Relaxed structures: I4/mmm ZrAl3(001) on P-4m2 AlInP2(001) [zincblende (100)]

2 cells of ZrAl3(001) on 2 of AlInP2(001), with [110] along [110]; the film is strained by +0.1% and +0.1% in the plane and +0.0% along its normal. The learned potential PET-MAD placed the film on the substrate, for up to three pairs of terminations. DFT then relaxed up to 6 Å on each side of the interface, with the rest of the substrate held and the rest of the film rigid, and the same atoms of each slab alone.

The interface (32 Al, 8 In, 16 P and 8 Zr atoms), relaxed in r2SCAN+rVV10:
64
Lattice="3.9996 3.9996 0 -3.9996 3.9996 0 0 0 51.2" pbc="T T F"
In -0.004 0.006 6.757
P -0.002 2.36 7.059
P -0.002 5.654 7.059
Al 1.999 2.001 8.42
Al 1.997 5.999 8.418
P -2.015 4.001 9.738
P 2.019 3.999 9.739
In 0 0 11.283
In 0 4 11.283
P 0 2 12.832
P 0 5.999 12.832
Al -2 2 14.127
Al 2 2 14.127
P -2 4 15.421
P 2 4 15.421
In 0 0 16.971
In 0 4 16.971
P 0 2 18.52
P 0 5.999 18.52
Al -2 2 19.815
Al 2 2 19.815
P -2 4 21.109
P 2 4 21.109
In 0 3.999 22.637
In 0 0 22.675
P 0 2.029 24.204
P 0 5.969 24.204
Al -2 5.999 25.513
Al 2 5.999 25.513
P -2.36 3.999 26.832
P 2.36 3.999 26.832
In 0 3.998 27.493
Zr -2.027 3.997 29.626
Zr 2.029 3.997 29.625
Al 0.001 2.006 29.677
Al 0.001 5.989 29.677
Al 0.001 3.997 31.7
Al -1.999 5.997 31.69
Al 2 5.997 31.69
Al 0.001 7.997 31.698
Zr -2.001 3.997 33.738
Zr 2.002 3.997 33.738
Al 0.001 2 33.877
Al 0.001 5.994 33.877
Al 0.001 3.997 35.992
Al -1.999 5.997 35.992
Al 2 5.997 35.992
Al 0.001 7.997 35.992
Al -1.999 3.997 38.133
Al 2 3.997 38.133
Zr 0.001 1.997 38.245
Zr 0.001 5.997 38.245
Al -0.007 3.997 40.262
Al 3.993 3.997 40.262
Al -2.003 5.996 40.261
Al 1.997 5.995 40.261
Zr -0.003 1.996 42.293
Zr -0.003 5.996 42.293
Al -2.005 3.997 42.39
Al 1.995 3.997 42.39
Al 1.995 1.996 44.491
Al -0.002 3.996 44.49
Al 1.995 5.996 44.491
Al -0.002 7.996 44.49

The strained slab of I4/mmm ZrAl3(001) alone (24 Al and 8 Zr atoms), relaxed in r2SCAN+rVV10:
32
Lattice="3.9996 3.9996 0 -3.9996 3.9996 0 0 0 28" pbc="T T F"
Al 0 1.998 6.51
Al 0 5.997 6.51
Zr -2 3.997 6.703
Zr 2 3.997 6.703
Al 0 3.998 8.655
Al -2 5.997 8.654
Al 2 5.997 8.654
Al 0 7.997 8.655
Zr -2 3.997 10.696
Zr 2 3.997 10.696
Al 0 1.998 10.827
Al 0 5.997 10.827
Al 0 3.998 12.95
Al -2 5.997 12.95
Al 2 5.997 12.95
Al 0 7.997 12.95
Al -2 3.998 15.092
Al 2 3.998 15.092
Zr 0 1.998 15.204
Zr 0 5.997 15.204
Al 1.996 1.997 17.219
Al -0.008 3.998 17.22
Al 3.992 3.998 17.22
Al 1.996 5.996 17.219
Zr -0.004 1.997 19.252
Al -2.005 3.997 19.348
Al 1.994 3.997 19.348
Zr -0.004 5.997 19.252
Al 1.994 1.997 21.45
Al -0.002 3.997 21.449
Al 3.998 3.997 21.449
Al 1.994 5.996 21.45

The interface (32 Al, 8 In, 16 P and 8 Zr atoms), relaxed in r2SCAN+rVV10:
64
Lattice="3.9996 3.9996 0 -3.9996 3.9996 0 0 0 50.4" pbc="T T F"
In -0.004 0.006 6.515
P -0.002 2.36 6.817
P -0.002 5.654 6.816
Al 1.999 2.001 8.177
Al 1.997 5.999 8.175
P -2.015 4.001 9.495
P 2.019 3.999 9.497
In 0 0 11.04
In 0 4 11.04
P 0 2 12.59
P 0 5.999 12.59
Al -2 2 13.884
Al 2 2 13.884
P -2 4 15.178
P 2 4 15.178
In 0 0 16.728
In 0 4 16.728
P 0 2 18.278
P 0 5.999 18.278
Al -2 2 19.572
Al 2 2 19.572
P -2 4 20.866
P 2 4 20.866
In 0 0.001 22.437
In 0 4 22.385
P 0 2.041 23.962
P 0 5.959 23.961
Al -2 2.001 25.279
Al 2 2.001 25.279
P -2.451 4.001 26.551
P 2.451 4.001 26.551
In 0 3.999 27.152
Al -2.151 3.998 29.014
Al 2.151 3.998 29.014
Al 0 2.06 29.135
Al 0 5.937 29.135
Al 0 3.998 31.137
Zr -2 5.998 31.203
Zr 2 5.998 31.202
Al 0 7.998 31.153
Al 0 1.988 33.275
Al -1.986 3.998 33.27
Al 1.986 3.998 33.27
Al 0 6.008 33.275
Zr -1.999 5.998 35.323
Zr 2 5.998 35.323
Al 0 3.998 35.435
Al 0 7.998 35.435
Al 0 1.998 37.577
Al -1.999 3.998 37.577
Al 2 3.998 37.577
Al 0 5.998 37.577
Al -1.997 1.996 39.665
Al -1.997 5.996 39.665
Zr -3.996 3.996 39.834
Zr 0.004 3.996 39.834
Al 0.002 1.998 41.849
Al -1.998 3.998 41.849
Al 2.001 3.998 41.849
Al 0.002 5.997 41.849
Zr -0.001 3.995 43.802
Zr -0.001 7.995 43.802
Al 1.998 1.999 43.976
Al 1.998 5.998 43.976

The strained slab of I4/mmm ZrAl3(001) alone (24 Al and 8 Zr atoms), relaxed in r2SCAN+rVV10:
32
Lattice="3.9996 3.9996 0 -3.9996 3.9996 0 0 0 28" pbc="T T F"
Al 0.006 1.999 6.571
Al -1.994 3.999 6.571
Al 2.006 3.999 6.571
Al 0.006 5.999 6.571
Zr -1.994 1.999 8.703
Al -3.994 3.999 8.654
Al 0.006 3.999 8.654
Zr -1.994 5.999 8.703
Al 0.006 1.999 10.765
Al -1.994 3.999 10.765
Al 2.006 3.999 10.765
Al 0.006 5.999 10.765
Zr -1.994 1.999 12.797
Zr -1.994 5.999 12.797
Al -3.993 3.999 12.909
Al 0.006 3.999 12.909
Al 0.006 1.999 15.051
Al -1.994 3.999 15.051
Al 2.006 3.999 15.051
Al 0.006 5.999 15.051
Al -1.991 1.997 17.139
Al -1.991 5.997 17.139
Zr -3.99 3.997 17.308
Zr 0.01 3.997 17.308
Al 0.008 1.999 19.323
Al -1.993 3.999 19.323
Al 2.007 3.999 19.323
Al 0.008 5.999 19.323
Zr -3.994 3.997 21.276
Zr 0.005 3.997 21.276
Al -1.996 2 21.45
Al -1.996 6 21.45
